Relaxed crystal structures

Y3Rh7As4 (C2/m), relaxed in r2SCAN:
{"group": "C2/m", "cell": {"a": 15.236, "b": 4.025, "c": 9.336, "beta": 124.69}, "sites": [["Y", "2a", 0, 0, 0], ["Y", "4i", 0.3319, 0, 0.3372], ["Rh", "2c", 0, 0, 0.5], ["Rh", "4i", 0.1668, 0, 0.4245], ["Rh", "4i", 0.3021, 0, 0.9586], ["Rh", "4i", 0.4914, 0, 0.7208], ["As", "4i", 0.1092, 0, 0.8295], ["As", "4i", 0.3333, 0, 0.7287]]}

YRh3As2 (C2/m), relaxed in r2SCAN:
{"group": "C2/m", "cell": {"a": 16.244, "b": 3.953, "c": 9.799, "beta": 107.36}, "sites": [["Y", "2a", 0, 0, 0], ["Y", "4i", 0.1564, 0, 0.6974], ["Rh", "2d", 0, 0.5, 0.5], ["Rh", "4i", 0.0407, 0, 0.3256], ["Rh", "4i", 0.2197, 0, 0.3926], ["Rh", "4i", 0.3207, 0, 0.0449], ["Rh", "4i", 0.3774, 0, 0.7971], ["As", "4i", 0.1956, 0, 0.1301], ["As", "4i", 0.3621, 0, 0.5449], ["As", "4i", 0.4597, 0, 0.2194]]}
